Relaxed crystal structures

Rb2Pb(TeO3)2 (R-3m), relaxed in r2SCAN:
{"group": "R-3m", "cell": {"a": 6.215, "c": 20.471}, "sites": [["Rb", "6c", 0, 0, 0.1911], ["Pb", "3a", 0, 0, 0], ["Te", "6c", 0, 0, 0.3775], ["O", "18h", 0.156, 0.844, 0.5832]]}

Rb2TeO4 (I-4), relaxed in r2SCAN:
{"group": "I-4", "cell": {"a": 7.006, "c": 7.305}, "sites": [["Te", "2a", 0, 0, 0], ["Rb", "2b", 0, 0, 0.5], ["Rb", "2c", 0, 0.5, 0.25], ["O", "8g", 0.1465, 0.1519, 0.1465]]}

Rb2O2 (P62), relaxed in r2SCAN:
{"group": "P6_2", "cell": {"a": 10.003, "c": 4.017}, "sites": [["Rb", "6c", 0.6959, 0.1421, 0.5], ["O", "6c", 0.4802, 0.063, -0.0017]]}
